Relaxed surfaces of CrLiTe2O6 (P21)

Miller indices refer to the conventional cell with roughly a = 5.5 Å, b = 5.2 Å, c = 11.0 Å, beta = 120.0°. A slab's termination, or an adsorbate's site, needn't be the most stable one. Unless it was free, the lattice is the bulk crystal's, which may come from another functional.

A (001) slab (8 Cr, 8 Li, 48 O and 16 Te atoms), relaxed in r2SCAN+U:
80
Lattice="7.5654 0 0 -0.4095 7.5543 0 0 0 31.8379" pbc="T T F"
Te 5.475 2.916 7.013
Te 1.488 6.693 7.013
O 5.102 1.113 7.367
O 1.114 4.89 7.367
O 0.709 0.407 7.775
O 4.286 4.185 7.774
Li 1.08 2.315 8.184
Li 4.658 6.093 8.183
O 6.832 2.794 8.303
O 2.845 6.571 8.303
Cr 6.563 0.875 8.957
Cr 2.575 4.652 8.957
O 2.52 2.715 9.291
O 6.098 6.492 9.29
O 5.065 1.409 10.096
O 1.077 5.186 10.096
Te 3.19 1.249 10.322
Te 6.767 5.027 10.322
O 0.128 1.298 10.45
O 3.706 5.075 10.451
O 3.267 2.046 12.022
O 6.844 5.823 12.022
Te 6.756 1.223 12.107
Te 2.769 5 12.108
O 6.379 3.047 12.42
O 2.391 6.824 12.42
O 0.745 1.077 13.159
O 4.323 4.854 13.159
Cr 2.68 0.926 13.556
Li 4.462 2.85 13.55
Cr 6.258 4.703 13.556
Li 0.474 6.627 13.55
O 4.559 0.798 14.165
O 0.572 4.575 14.165
O 2.626 2.64 14.541
O 6.204 6.417 14.541
O 5.683 3.563 15.089
O 1.695 7.34 15.089
Te 0.908 3.037 15.227
Te 4.486 6.814 15.227
Te 4.782 2.951 16.622
Te 0.794 6.728 16.622
O 5.457 0.194 16.76
O 1.469 3.971 16.76
O 0.713 0.868 17.308
O 4.291 4.646 17.308
O 6.335 2.699 17.684
O 2.348 6.476 17.684
Cr 6.564 0.83 18.292
Li 0.824 2.712 18.298
Cr 2.576 4.607 18.292
Li 4.402 6.489 18.298
O 2.833 2.682 18.689
O 6.411 6.459 18.689
O 4.905 0.861 19.43
O 0.918 4.638 19.43
Te 3.063 1.139 19.742
Te 6.641 4.916 19.742
O 0.086 1.476 19.827
O 3.663 5.253 19.827
O 3.088 2.08 21.398
O 6.666 5.857 21.398
Te 6.861 1.357 21.527
Te 2.873 5.134 21.527
O 6.922 3.238 21.753
O 2.934 7.015 21.753
O 0.796 0.766 22.557
O 4.373 4.543 22.557
Cr 2.726 0.928 22.891
Cr 6.304 4.705 22.891
O 4.628 1.301 23.545
O 0.641 5.078 23.545
Li 4.052 3.085 23.665
Li 0.064 6.862 23.665
O 2.167 2.611 24.073
O 5.744 6.388 24.073
O 6.621 3.26 24.481
O 2.633 7.037 24.481
Te 0.836 3.729 24.836
Te 4.414 7.506 24.835

A (10-1) slab (8 Cr, 8 Li, 48 O and 16 Te atoms), relaxed in r2SCAN+U with the first 32 atoms held:
80
Lattice="9.4841 0 0 0 10.4055 0 0 0 25.2074" pbc="T T F"
O 0.826 1.388 10.997
O 0.826 6.591 10.997
Cr 2.366 2.604 11.189
Li 2.332 5.185 11.159
Cr 2.366 7.807 11.189
Li 2.332 10.388 11.159
Te 8.623 2.193 11.285
Te 5.449 4.898 11.259
Te 8.623 7.395 11.285
Te 5.449 10.1 11.259
O 3.923 3.832 11.453
O 3.923 9.034 11.453
O 1.324 3.83 12.379
O 1.324 9.033 12.379
O 3.001 1.421 12.632
O 6.491 4.022 12.575
O 3.001 6.624 12.632
O 6.491 9.225 12.575
O 8.168 1.229 12.829
O 8.168 6.432 12.829
O 5.569 1.23 13.754
O 5.569 6.433 13.754
Te 4.042 2.296 13.948
Te 0.869 4.794 13.922
Te 4.042 7.499 13.948
Te 0.869 9.997 13.922
Cr 7.126 0.003 14.018
Li 7.159 2.584 14.048
Cr 7.126 5.206 14.018
Li 7.159 7.787 14.048
O 8.666 3.99 14.21
O 8.666 9.192 14.21
O 2.781 5.061 7.59
O 2.781 10.264 7.59
O 9.432 0.389 8.099
O 5.438 1.07 8.146
Te 3.631 1.467 8.134
Te 0.988 4.015 8.071
O 9.432 5.592 8.099
O 5.438 6.273 8.146
Te 3.631 6.67 8.134
Te 0.988 9.218 8.071
O 8.601 3.329 8.778
O 8.601 8.532 8.778
Cr 7.751 4.912 8.887
Cr 7.751 10.114 8.887
Li 6.587 2.329 8.984
Li 6.587 7.532 8.984
O 1.67 3.841 9.79
O 6.239 3.97 9.79
O 1.67 9.044 9.79
O 6.239 9.173 9.79
O 3.314 1.351 9.983
O 3.314 6.554 9.983
O 7.559 1.07 10.154
O 7.559 6.273 10.154
O 1.932 3.672 15.054
O 1.932 8.875 15.054
O 6.178 3.953 15.225
O 6.178 9.155 15.225
O 7.819 1.24 15.419
O 3.252 1.369 15.417
O 7.819 6.443 15.419
O 3.252 6.571 15.417
Li 2.904 4.93 16.225
Li 2.904 10.133 16.224
Cr 1.741 2.311 16.321
Cr 1.741 7.514 16.321
O 0.889 0.728 16.428
O 0.889 5.931 16.428
Te 8.503 1.414 17.136
O 0.06 2.99 17.109
O 4.053 3.67 17.062
Te 5.86 4.068 17.074
Te 8.504 6.617 17.136
O 0.06 8.193 17.109
O 4.053 8.873 17.061
Te 5.86 9.27 17.074
O 6.711 2.46 17.619
O 6.711 7.663 17.619
